Relaxed structures from a DFT study of interstitial H near the interface of orthorhombic Hf0.5Zr0.5O2(100) on amorphous Al2O3

They can include metastable forms and reference structures, such as a clean host or a free molecule. Learned potentials proposed many of the starting structures, and made any amorphous part.

A periodic cell (Al54HHf25O181Zr25, net moment 1 μB), relaxed in r2SCAN:
286
Lattice="11.3069 0 0 0.0483 11.343 0 0 0 24.4208" pbc="T T T"
O 7.124 3.948 0.012
O 6.203 1.593 0.087
O 7.516 8.673 0.129
O 10.151 10.169 0.145
O 1.415 3.442 0.167
O 4.69 4.458 0.239
O 8.638 6.115 0.155
O 3.666 8.167 0.156
O 4.535 10.763 0.15
O 9.027 2.16 0.486
O 11.132 6.491 0.526
O 1.909 11.006 0.553
Zr 6.446 11.094 0.969
Zr 8.872 4.234 1.141
Zr 4.157 6.366 1.081
Zr 1.938 1.708 1.163
Zr 11.112 8.392 1.206
Hf 1.069 5.095 1.425
Hf 9.925 0.599 1.484
Hf 5.563 3.03 1.464
Hf 7.563 7.194 1.512
Hf 3.298 9.708 1.508
O 3.816 1.809 1.818
O 8.239 10.895 1.919
O 10.663 4.027 2.062
O 1.567 8.569 2.062
O 5.946 6.142 2.241
O 9.461 7.912 2.388
O 0.442 1.113 2.482
O 2.807 5.618 2.537
O 5.124 10.187 2.509
O 7.334 3.391 2.553
O 6.101 1.192 2.697
O 1.647 3.373 2.774
O 8.387 5.654 2.793
O 3.887 7.973 2.755
O 10.639 10.211 2.758
O 0.397 6.357 3.127
O 7.123 8.516 3.119
O 9.418 1.714 3.196
O 4.895 3.915 3.228
O 2.677 10.904 3.154
Zr 4.383 0.624 3.744
Zr 8.845 9.644 3.68
Zr 11.154 2.87 3.777
Zr 2.128 7.407 3.804
Zr 6.609 5.109 3.879
Hf 7.593 1.818 4.073
Hf 3.086 4.065 4.121
Hf 9.898 6.345 4.075
Hf 5.355 8.636 4.11
Hf 0.824 10.877 4.086
O 3.186 1.998 4.623
O 0.949 8.841 4.636
O 7.722 11.084 4.599
O 10.006 4.309 4.656
O 5.462 6.593 4.709
O 0.165 1.257 5.123
O 2.429 5.803 5.14
O 9.232 8.077 5.077
O 4.701 10.373 5.142
O 6.958 3.506 5.192
O 5.821 1.284 5.367
O 1.321 3.531 5.405
O 8.112 5.811 5.388
O 3.57 8.106 5.388
O 10.366 10.359 5.379
O 8.86 1.994 5.823
O 4.36 4.265 5.845
O 11.137 6.541 5.818
O 6.634 8.827 5.819
O 2.087 11.053 5.837
Zr 1.963 1.766 6.412
Zr 8.76 4.064 6.426
Zr 4.241 6.345 6.423
Zr 11.016 8.614 6.394
Zr 6.523 10.883 6.396
Hf 9.999 0.59 6.719
Hf 0.978 5.122 6.734
Hf 7.78 7.399 6.721
Hf 3.271 9.676 6.749
Hf 5.512 2.853 6.754
O 3.804 1.684 7.289
O 10.597 3.956 7.3
O 6.099 6.228 7.259
O 1.55 8.544 7.281
O 8.339 10.791 7.294
O 0.467 1.088 7.742
O 2.749 5.631 7.725
O 7.28 3.385 7.783
O 9.54 7.928 7.76
O 5.067 10.177 7.808
O 6.165 1.129 8.036
O 8.466 5.648 8
O 3.916 7.933 8.007
O 10.672 10.18 8.007
O 1.625 3.364 8.057
O 9.411 1.734 8.484
O 4.91 3.95 8.494
O 0.388 6.257 8.459
O 7.179 8.485 8.46
O 2.696 10.781 8.498
Zr 6.635 5.139 9.034
Zr 2.133 7.364 9.019
Zr 4.404 0.56 9.055
Zr 11.119 2.842 9.065
Zr 8.86 9.695 9.082
Hf 0.834 10.804 9.3
Hf 7.618 1.834 9.432
Hf 3.109 3.989 9.375
Hf 9.898 6.369 9.362
Hf 5.4 8.562 9.413
O 5.383 6.519 9.834
O 3.196 1.945 9.93
O 0.933 8.791 9.902
O 10.068 4.34 10.001
O 7.712 11.151 9.964
O 0.197 1.171 10.322
O 2.446 5.71 10.253
O 6.999 3.562 10.391
O 9.305 8.092 10.411
O 4.749 10.313 10.514
O 8.07 5.865 10.563
O 10.305 10.422 10.616
O 5.744 1.33 10.72
O 1.315 3.459 10.734
O 3.533 8.042 10.666
O 6.788 8.875 11.017
O 8.892 2.004 11.169
O 4.365 4.217 11.219
O 11.126 6.585 11.186
O 2.119 10.897 11.18
Zr 1.895 1.533 11.548
Zr 11.063 8.742 11.645
Zr 8.63 4.152 11.683
Zr 4.108 6.256 11.653
Zr 6.522 10.851 11.721
Hf 0.806 5.032 11.907
Hf 7.885 7.405 11.975
Hf 3.4 9.525 12.111
Hf 10.023 0.609 12.181
Hf 5.367 2.737 12.213
O 5.914 6.811 12.36
O 10.454 4.1 12.674
O 2.353 5.92 12.744
O 8.452 10.685 12.707
O 3.442 1.993 12.757
O 1.517 8.526 12.768
O 0.405 1.632 12.952
O 7.117 3.387 13.011
O 8.33 5.704 13.134
O 9.667 8.078 13.109
O 11.133 10.354 13.085
O 6.107 0.924 13.223
O 5.201 9.798 13.186
O 3.822 7.696 13.443
O 7.376 8.27 13.823
O 9.437 1.953 13.922
O 1.362 3.889 13.914
Al 5.632 7.786 13.911
O 2.87 10.457 13.879
Al 10.977 2.965 13.975
Al 2.101 7.167 14.043
O 4.414 3.848 14.122
Al 8.648 9.519 14.087
Al 2.903 2.936 14.171
Al 1.203 9.935 14.179
Al 7.943 2.725 14.406
O 0.293 6.373 14.465
Al 10.16 7.362 14.727
Al 7.697 5.709 14.787
O 5.944 6.079 14.826
Al 6.377 0.362 14.864
Al 4.207 9.963 15.002
Al 4.465 5.195 15.219
O 1.573 8.441 15.258
O 7.733 10.555 15.259
Al 0.943 4.977 15.423
O 2.74 5.841 15.377
O 10.021 9.07 15.351
O 6.993 1.83 15.529
O 2.38 2.132 15.539
O 8.144 4.124 15.475
O 5.254 8.528 15.498
O 10.821 3.844 15.621
O 0.756 11.022 15.592
O 8.9 6.637 15.742
O 4.981 0.006 15.807
Al 1.594 0.979 16.479
O 3.212 9.953 16.505
Al 10.962 10.028 16.524
Al 9.411 3.901 16.752
Al 2.172 8.672 16.918
O 4.406 4.918 16.978
Al 6.078 8.158 17.023
Al 8.141 10.323 16.966
Al 7.329 1.991 17.235
O 1.119 5.32 17.245
O 7.811 8.639 17.333
O 9.065 2.274 17.405
O 6.626 6.461 17.45
O 9.743 10.901 17.381
Al 2.886 5.718 17.483
Al 4.281 11.022 17.488
O 7.172 0.285 17.748
O 0.401 1.542 17.656
Al 8.53 6.891 17.651
O 0.67 9.209 17.727
O 2.72 0.657 17.837
O 3.048 7.442 17.79
O 6.417 3.229 17.935
Al 5.905 4.867 17.922
O 5.289 9.436 17.93
O 9.023 5.096 18.01
O 10.277 7.229 18.251
Al 10.149 1.055 18.411
Al 0.175 5.945 18.623
O 4.948 0.235 19.083
Al 1.516 1.132 19.093
Al 11.247 8.471 19.203
O 3.018 5.427 19.32
Al 6.855 0.151 19.482
O 1.155 7.165 19.513
O 0.151 11.299 19.546
Al 4.955 9.327 19.629
O 1.633 2.904 19.709
O 5.758 4.978 19.68
O 7.958 6.829 19.739
O 10.167 2.259 19.831
O 10.85 4.856 19.846
Al 3.03 7.339 19.772
O 8.773 0.3 19.887
O 4.957 7.561 19.881
O 3.172 9.285 19.938
Al 9.013 5.189 19.986
Al 3.007 3.927 20.219
O 9.824 8.99 20.18
O 4.373 2.832 20.296
O 8.039 3.788 20.342
Al 6.257 6.498 20.338
O 6.779 1.675 20.358
Al 0.077 3.298 20.436
Al 6.197 3.399 20.448
O 6.434 10.047 20.381
O 2.558 0.594 20.509
Al 4.273 1.083 20.456
Al 8.564 2.074 20.603
Al 10.196 10.71 20.735
O 0.828 8.946 20.978
Al 2.019 10.321 20.961
Al 8.901 7.744 21.147
O 9.285 6.042 21.615
O 2.978 7.21 21.83
O 2.519 4.31 21.938
O 4.928 0.321 21.955
O 0.389 10.854 21.987
O 0.227 2.805 22.133
O 6.323 6.233 22.074
O 7.682 8.636 22.058
Al 6.247 10.313 22.118
H 9.325 10.604 22.158
O 6.146 3.503 22.272
O 8.719 2.074 22.393
O 0.451 6.333 22.457
Al 0.304 8.081 22.455
O 2.866 10.107 22.521
O 5.279 8.884 22.576
Al 2.124 5.899 22.663
Al 1.802 2.99 22.922
O 9.898 8.109 22.861
Al 3.596 8.539 22.855
Al 6.548 7.743 23.113
Al 3.677 0.164 23.212
Al 7.234 2.49 23.338
Al 10.05 5.987 23.308
O 2.762 1.629 23.421
Al 10.193 2.474 23.407
Al 6.016 4.959 23.397
Al 8.727 9.554 23.398
O 7.321 10.855 23.421
O 10.046 4.224 23.777
Al 0.523 10.72 23.795
O 0.91 8.902 23.851
O 11.213 1.121 24.207
O 2.425 5.857 24.387
O 5.932 6.651 24.354

A periodic cell (Al54HHf25O181Zr25, charge +1), relaxed in r2SCAN:
286
Lattice="11.3069 0 0 0.0483 11.343 0 0 0 24.4208" pbc="T T T"
O 7.097 3.998 0.031
O 6.229 1.591 0.076
O 1.365 3.39 0.139
O 8.62 6.142 0.141
O 3.623 8.188 0.12
O 7.53 8.748 0.075
O 4.512 10.775 0.095
O 4.689 4.498 0.221
O 10.106 10.034 0.391
O 9.018 2.185 0.527
O 11.126 6.41 0.49
O 1.82 10.977 0.522
Zr 1.92 1.647 1.129
Zr 8.869 4.261 1.147
Zr 4.142 6.406 1.071
Zr 6.358 11.158 1.104
Zr 11.121 8.261 1.242
Hf 1.091 5.055 1.411
Hf 5.529 3.068 1.458
Hf 7.554 7.239 1.492
Hf 3.246 9.74 1.463
Hf 9.894 0.606 1.559
O 3.801 1.822 1.781
O 8.169 10.957 1.935
O 10.656 4.051 2.062
O 1.56 8.61 2.068
O 5.94 6.181 2.221
O 9.437 7.936 2.409
O 0.428 1.143 2.493
O 7.31 3.415 2.548
O 2.797 5.652 2.533
O 5.073 10.242 2.495
O 6.059 1.223 2.711
O 3.877 8.014 2.735
O 1.643 3.401 2.769
O 8.37 5.689 2.779
O 10.563 10.295 2.88
O 0.368 6.448 3.061
O 7.084 8.569 3.082
O 2.644 10.952 3.126
O 9.402 1.763 3.219
O 4.874 3.949 3.205
Zr 8.808 9.66 3.728
Zr 4.328 0.652 3.77
Zr 11.154 2.897 3.782
Zr 2.121 7.446 3.798
Zr 6.6 5.141 3.865
Hf 7.578 1.858 4.093
Hf 3.071 4.104 4.12
Hf 9.886 6.374 4.072
Hf 5.335 8.652 4.112
Hf 0.805 10.907 4.112
O 3.165 2.039 4.624
O 10.001 4.343 4.647
O 0.948 8.872 4.648
O 7.713 11.13 4.612
O 5.445 6.622 4.696
O 0.145 1.289 5.138
O 2.409 5.837 5.131
O 9.219 8.1 5.086
O 4.689 10.396 5.134
O 6.94 3.543 5.187
O 5.801 1.315 5.373
O 1.31 3.564 5.402
O 8.099 5.842 5.375
O 3.561 8.134 5.388
O 10.366 10.375 5.445
O 8.838 2.026 5.832
O 4.346 4.297 5.836
O 11.132 6.568 5.8
O 6.639 8.86 5.799
O 2.097 11.095 5.837
Zr 1.946 1.801 6.426
Zr 8.75 4.096 6.425
Zr 4.229 6.371 6.424
Zr 11.012 8.636 6.416
Zr 6.511 10.916 6.404
Hf 9.982 0.619 6.738
Hf 0.965 5.152 6.733
Hf 7.771 7.425 6.722
Hf 5.497 2.886 6.756
Hf 3.261 9.706 6.757
O 6.088 6.258 7.249
O 3.789 1.718 7.295
O 10.588 3.984 7.297
O 1.543 8.586 7.295
O 8.32 10.822 7.308
O 0.459 1.11 7.748
O 2.737 5.661 7.72
O 7.268 3.416 7.773
O 9.528 7.953 7.767
O 5.058 10.204 7.806
O 6.152 1.159 8.038
O 8.459 5.677 7.992
O 3.907 7.96 8.008
O 10.651 10.206 8.042
O 1.614 3.393 8.058
O 9.403 1.769 8.489
O 4.899 3.983 8.491
O 0.378 6.295 8.451
O 7.167 8.51 8.455
O 2.69 10.809 8.507
Zr 6.63 5.167 9.028
Zr 2.128 7.389 9.024
Zr 4.395 0.587 9.061
Zr 11.111 2.868 9.069
Zr 8.846 9.717 9.097
Hf 0.827 10.824 9.311
Hf 7.609 1.863 9.429
Hf 3.101 4.011 9.377
Hf 9.891 6.397 9.363
Hf 5.391 8.584 9.415
O 5.369 6.541 9.827
O 3.189 1.97 9.938
O 0.934 8.813 9.918
O 10.063 4.371 9.996
O 7.715 11.183 9.972
O 0.189 1.194 10.322
O 2.439 5.733 10.255
O 7.007 3.592 10.371
O 9.309 8.118 10.426
O 4.743 10.335 10.519
O 8.064 5.897 10.555
O 10.306 10.443 10.643
O 5.737 1.354 10.72
O 1.307 3.482 10.734
O 3.525 8.067 10.672
O 6.799 8.903 11.007
O 8.888 2.026 11.174
O 4.359 4.236 11.22
O 11.126 6.611 11.188
O 2.105 10.917 11.198
Zr 1.879 1.558 11.551
Zr 4.107 6.28 11.649
Zr 8.627 4.174 11.672
Zr 11.069 8.764 11.662
Zr 6.523 10.873 11.713
Hf 0.808 5.06 11.905
Hf 7.893 7.431 11.972
Hf 3.395 9.549 12.119
Hf 10.009 0.621 12.183
Hf 5.342 2.752 12.218
O 5.917 6.853 12.338
O 10.459 4.124 12.664
O 8.448 10.685 12.712
O 3.435 1.976 12.766
O 2.361 5.93 12.75
O 1.514 8.544 12.797
O 0.386 1.639 12.955
O 7.096 3.412 12.982
O 8.334 5.727 13.114
O 9.69 8.096 13.149
O 11.116 10.365 13.131
O 6.13 0.936 13.224
O 5.21 9.807 13.19
O 3.821 7.718 13.441
O 7.397 8.27 13.844
O 9.415 1.984 13.922
O 1.373 3.871 13.923
Al 5.635 7.814 13.889
O 2.872 10.463 13.901
Al 10.963 2.983 13.959
O 4.423 3.824 14.116
Al 2.113 7.173 14.057
Al 8.688 9.521 14.089
Al 2.908 2.912 14.188
Al 1.205 9.932 14.203
Al 7.903 2.74 14.378
O 0.322 6.376 14.472
Al 7.687 5.764 14.755
O 5.936 6.103 14.79
Al 10.195 7.367 14.758
Al 6.411 0.346 14.852
Al 4.222 9.961 15.001
Al 4.487 5.186 15.194
O 1.579 8.436 15.296
O 7.8 10.575 15.274
O 8.07 4.16 15.43
Al 0.974 4.965 15.408
O 2.769 5.826 15.368
O 10.039 9.065 15.428
O 6.976 1.836 15.521
O 5.277 8.538 15.483
O 2.395 2.108 15.563
O 10.8 3.887 15.591
O 0.782 10.992 15.648
O 8.938 6.602 15.752
O 5.073 11.329 15.808
Al 1.693 0.907 16.506
O 3.239 9.942 16.519
Al 9.363 4.023 16.649
Al 11.035 9.97 16.603
O 4.466 4.877 16.945
Al 6.134 8.152 16.978
Al 2.222 8.638 16.953
Al 8.239 10.31 16.965
Al 7.33 1.998 17.21
O 9.083 2.353 17.247
O 1.176 5.215 17.229
O 7.869 8.639 17.334
O 6.654 6.465 17.413
Al 2.935 5.649 17.465
O 9.841 10.923 17.468
Al 4.349 10.999 17.483
O 0.51 1.423 17.742
Al 8.558 6.888 17.682
O 7.342 0.304 17.776
O 3.089 7.372 17.776
O 0.729 9.164 17.824
O 2.807 0.629 17.865
Al 5.957 4.862 17.903
O 5.34 9.412 17.898
O 6.455 3.209 17.983
O 8.945 5.072 18.006
Al 10.15 1.249 18.127
O 10.338 7.125 18.267
Al 0.229 5.827 18.607
O 5.072 0.276 19
Al 1.665 1.075 19.181
O 3.107 5.327 19.295
Al 0.054 8.321 19.306
Al 6.893 0.076 19.47
O 1.214 6.976 19.51
Al 4.968 9.203 19.569
O 5.868 4.959 19.668
O 7.968 6.826 19.707
O 10.147 2.04 19.753
O 1.654 2.818 19.768
O 10.834 4.684 19.755
Al 3.051 7.222 19.757
O 3.202 9.193 19.825
Al 9.029 5.112 19.945
O 4.968 7.473 19.865
O 0.541 11.188 19.991
O 9.839 8.9 20.123
O 8.69 0.103 20.178
Al 3.034 3.865 20.241
O 4.438 2.827 20.303
Al 6.299 6.477 20.337
O 6.408 9.95 20.301
Al 4.468 1.073 20.439
O 6.768 1.615 20.364
Al 0.041 3.145 20.396
Al 6.257 3.377 20.412
O 8.128 3.666 20.359
O 2.787 0.535 20.521
Al 8.559 1.923 20.644
Al 10.253 10.584 20.665
Al 2.06 10.236 20.752
O 0.831 8.931 20.976
Al 8.905 7.691 21.101
O 9.316 5.988 21.537
O 3.041 7.157 21.819
O 2.498 4.266 21.937
O 5.052 0.264 21.959
O 7.757 8.711 22.031
Al 6.341 10.224 22.026
O 0.16 2.711 22.113
O 6.42 6.278 22.075
O 6.172 3.568 22.247
O 0.472 6.313 22.43
Al 0.309 8.074 22.404
O 2.801 10.089 22.421
O 10.319 10.54 22.424
O 8.639 1.951 22.457
Al 2.135 5.873 22.649
O 5.31 8.892 22.573
Al 3.598 8.541 22.809
H 8.012 0.389 22.908
Al 1.758 2.942 22.89
O 9.893 7.955 22.88
Al 3.673 0.131 23.097
Al 6.608 7.782 23.116
O 7.603 10.913 23.221
Al 10.054 5.979 23.264
O 2.735 1.583 23.374
Al 10.157 2.441 23.448
Al 7.191 2.59 23.356
Al 6.023 5.024 23.396
Al 8.948 9.489 23.404
O 9.976 4.203 23.729
O 0.837 8.897 23.836
Al 0.277 10.645 23.835
O 11.138 1.065 24.23
O 5.921 6.709 24.338
O 2.424 5.834 24.381

A periodic cell (Al54HHf25O181Zr25, charge +1), relaxed in r2SCAN:
286
Lattice="11.3069 0 0 0.0483 11.343 0 0 0 24.4208" pbc="T T T"
O 7.131 3.95 0.041
O 6.23 1.581 0.093
O 3.627 8.178 0.12
O 7.49 8.69 0.128
O 4.505 10.76 0.102
O 1.371 3.412 0.153
O 4.7 4.46 0.217
O 8.637 6.132 0.154
O 10.127 10.076 0.312
O 9.012 2.165 0.452
O 11.135 6.451 0.491
O 1.879 10.997 0.592
Zr 6.428 11.09 0.963
Zr 4.149 6.373 1.057
Zr 1.954 1.701 1.171
Zr 8.874 4.259 1.151
Zr 11.103 8.287 1.266
Hf 1.083 5.072 1.42
Hf 9.879 0.608 1.54
Hf 5.571 3.035 1.463
Hf 7.537 7.199 1.512
Hf 3.301 9.713 1.501
O 3.82 1.816 1.809
O 8.2 10.924 1.938
O 10.666 4.027 2.052
O 1.568 8.591 2.057
O 5.933 6.136 2.229
O 9.445 7.915 2.413
O 0.427 1.129 2.468
O 2.803 5.627 2.527
O 5.121 10.2 2.486
O 7.338 3.398 2.556
O 6.09 1.201 2.698
O 3.889 7.983 2.738
O 1.652 3.379 2.764
O 8.379 5.666 2.788
O 10.595 10.256 2.832
O 0.374 6.422 3.067
O 7.11 8.521 3.11
O 9.405 1.744 3.196
O 4.893 3.918 3.219
O 2.676 10.918 3.15
Zr 8.825 9.648 3.72
Zr 4.377 0.631 3.751
Zr 11.159 2.876 3.783
Zr 2.133 7.421 3.799
Zr 6.602 5.117 3.88
Hf 7.575 1.832 4.084
Hf 3.091 4.073 4.123
Hf 9.89 6.356 4.085
Hf 5.351 8.64 4.112
Hf 0.824 10.88 4.097
O 3.185 2.01 4.62
O 10.013 4.322 4.645
O 0.951 8.847 4.637
O 7.724 11.103 4.612
O 5.455 6.603 4.7
O 0.16 1.264 5.118
O 2.421 5.813 5.127
O 9.226 8.083 5.089
O 4.702 10.379 5.136
O 6.949 3.518 5.191
O 5.816 1.292 5.37
O 1.321 3.539 5.398
O 8.111 5.819 5.382
O 3.567 8.117 5.383
O 10.371 10.358 5.417
O 8.859 2.006 5.819
O 4.357 4.278 5.838
O 11.143 6.549 5.802
O 6.64 8.838 5.809
O 2.091 11.065 5.84
Zr 1.96 1.774 6.416
Zr 8.759 4.071 6.427
Zr 4.237 6.355 6.424
Zr 11.018 8.62 6.41
Zr 6.518 10.893 6.407
Hf 9.992 0.598 6.728
Hf 0.976 5.129 6.733
Hf 7.777 7.406 6.726
Hf 5.505 2.863 6.757
Hf 3.269 9.685 6.755
O 3.798 1.694 7.293
O 10.597 3.965 7.294
O 6.094 6.237 7.25
O 1.55 8.56 7.288
O 8.333 10.802 7.303
O 0.465 1.094 7.739
O 2.745 5.641 7.719
O 7.275 3.394 7.772
O 9.538 7.934 7.765
O 5.064 10.184 7.809
O 6.16 1.138 8.035
O 8.465 5.656 7.995
O 3.913 7.94 8.006
O 10.664 10.187 8.027
O 1.624 3.373 8.056
O 9.41 1.749 8.482
O 4.905 3.96 8.492
O 0.386 6.271 8.45
O 7.174 8.491 8.458
O 2.696 10.789 8.504
Zr 6.635 5.148 9.03
Zr 2.132 7.369 9.022
Zr 4.402 0.567 9.061
Zr 11.119 2.849 9.065
Zr 8.856 9.699 9.092
Hf 0.834 10.806 9.306
Hf 7.617 1.843 9.427
Hf 3.107 3.992 9.378
Hf 9.897 6.378 9.363
Hf 5.396 8.565 9.417
O 5.376 6.523 9.831
O 3.195 1.95 9.939
O 0.935 8.795 9.911
O 10.07 4.351 9.995
O 7.715 11.16 9.966
O 0.195 1.176 10.318
O 2.444 5.715 10.254
O 7.014 3.574 10.367
O 9.309 8.1 10.421
O 4.746 10.318 10.52
O 8.069 5.878 10.556
O 10.308 10.426 10.63
O 5.742 1.34 10.716
O 1.312 3.464 10.733
O 3.529 8.049 10.672
O 6.794 8.883 11.01
O 8.892 2.008 11.169
O 4.361 4.218 11.225
O 11.129 6.592 11.187
O 2.11 10.898 11.194
Zr 1.884 1.538 11.55
Zr 8.629 4.157 11.67
Zr 4.107 6.262 11.654
Zr 11.068 8.747 11.655
Zr 6.524 10.855 11.71
Hf 0.809 5.04 11.906
Hf 7.887 7.411 11.973
Hf 3.399 9.53 12.122
Hf 10.015 0.608 12.18
Hf 5.34 2.73 12.222
O 5.912 6.833 12.35
O 10.456 4.108 12.668
O 8.449 10.676 12.702
O 3.428 1.969 12.776
O 2.357 5.921 12.751
O 1.512 8.53 12.794
O 0.392 1.629 12.952
O 7.097 3.393 12.982
O 8.329 5.707 13.119
O 9.679 8.079 13.131
O 11.118 10.352 13.114
O 6.106 0.916 13.213
O 5.209 9.789 13.196
O 3.818 7.704 13.448
O 7.39 8.258 13.839
O 9.422 1.966 13.92
O 1.365 3.874 13.92
Al 5.63 7.804 13.902
O 2.869 10.451 13.899
Al 10.967 2.969 13.965
O 4.411 3.814 14.133
Al 2.106 7.164 14.059
Al 8.673 9.51 14.08
Al 2.894 2.907 14.194
Al 1.201 9.924 14.193
Al 7.918 2.732 14.375
O 0.31 6.368 14.477
Al 10.177 7.354 14.743
Al 6.389 0.339 14.845
Al 7.683 5.738 14.761
O 5.934 6.088 14.806
Al 4.209 9.955 15.011
Al 4.477 5.18 15.205
O 1.573 8.434 15.292
O 7.771 10.56 15.252
O 8.093 4.14 15.441
Al 0.96 4.96 15.416
O 2.758 5.828 15.377
O 10.027 9.054 15.397
O 6.969 1.831 15.496
O 5.262 8.53 15.502
O 2.34 2.121 15.568
O 10.804 3.86 15.609
O 0.766 10.991 15.627
O 8.917 6.607 15.746
O 5.05 11.334 15.808
Al 1.631 0.92 16.509
O 3.225 9.95 16.529
Al 11 9.981 16.57
Al 9.371 3.977 16.684
Al 2.195 8.658 16.948
Al 8.19 10.307 16.948
O 4.442 4.892 16.961
Al 6.102 8.153 17.012
Al 7.301 1.994 17.188
O 1.162 5.246 17.238
O 9.049 2.322 17.307
O 7.841 8.633 17.33
O 6.637 6.461 17.44
O 9.793 10.902 17.424
Al 2.921 5.683 17.464
Al 4.321 11.016 17.491
O 7.24 0.29 17.717
O 0.432 1.397 17.749
Al 8.547 6.885 17.654
O 3.071 7.406 17.784
O 0.7 9.196 17.809
O 2.769 0.654 17.859
O 6.428 3.211 17.95
Al 5.933 4.858 17.917
O 5.326 9.431 17.936
O 8.973 5.081 18.006
Al 10.071 1.187 18.245
O 10.323 7.156 18.246
Al 0.224 5.875 18.608
O 5.024 0.291 19.032
Al 1.617 1.129 19.157
O 3.09 5.383 19.304
Al 11.314 8.352 19.274
Al 6.859 0.126 19.433
O 1.192 7.05 19.523
Al 4.985 9.257 19.625
O 1.673 2.887 19.725
O 5.829 4.95 19.683
O 7.962 6.816 19.732
O 10.204 2.174 19.778
O 10.848 4.784 19.805
Al 3.044 7.273 19.757
O 8.804 0.243 19.853
O 4.971 7.511 19.883
O 3.196 9.235 19.869
Al 9.03 5.165 19.959
O 0.49 11.228 19.956
O 9.772 8.915 20.08
Al 3.057 3.909 20.232
O 4.439 2.841 20.333
O 8.109 3.733 20.341
Al 6.279 6.471 20.342
O 6.823 1.632 20.359
Al 0.093 3.247 20.415
O 6.439 10.035 20.358
O 2.71 0.588 20.523
Al 4.395 1.091 20.456
Al 6.261 3.379 20.458
Al 10.207 10.588 20.506
Al 8.601 2.023 20.589
Al 2.025 10.284 20.756
O 0.723 9.04 21
Al 8.882 7.713 21.134
O 9.3 6.02 21.585
O 2.979 7.22 21.817
O 2.534 4.309 21.937
O 4.984 0.305 21.963
O 0.241 2.775 22.12
O 6.354 6.238 22.08
O 7.699 8.668 22.056
Al 6.298 10.305 22.107
O 6.254 3.486 22.282
O 9.953 10.722 22.286
O 8.79 1.97 22.381
O 0.456 6.339 22.44
Al 0.302 8.091 22.407
O 2.747 10.145 22.443
H 9.461 0.241 22.458
O 5.26 8.906 22.548
Al 2.127 5.905 22.648
O 9.886 8.072 22.85
Al 3.554 8.585 22.821
Al 1.819 2.989 22.915
Al 3.657 0.156 23.138
Al 6.531 7.763 23.107
Al 10.052 5.992 23.285
O 2.756 1.619 23.426
Al 7.322 2.469 23.393
Al 10.233 2.488 23.418
Al 6.046 4.949 23.398
Al 8.774 9.513 23.442
O 7.426 10.863 23.379
O 10.02 4.225 23.749
O 0.854 8.939 23.814
Al 0.432 10.664 23.993
O 11.167 1.047 24.165
O 5.927 6.668 24.349
O 2.421 5.833 24.375
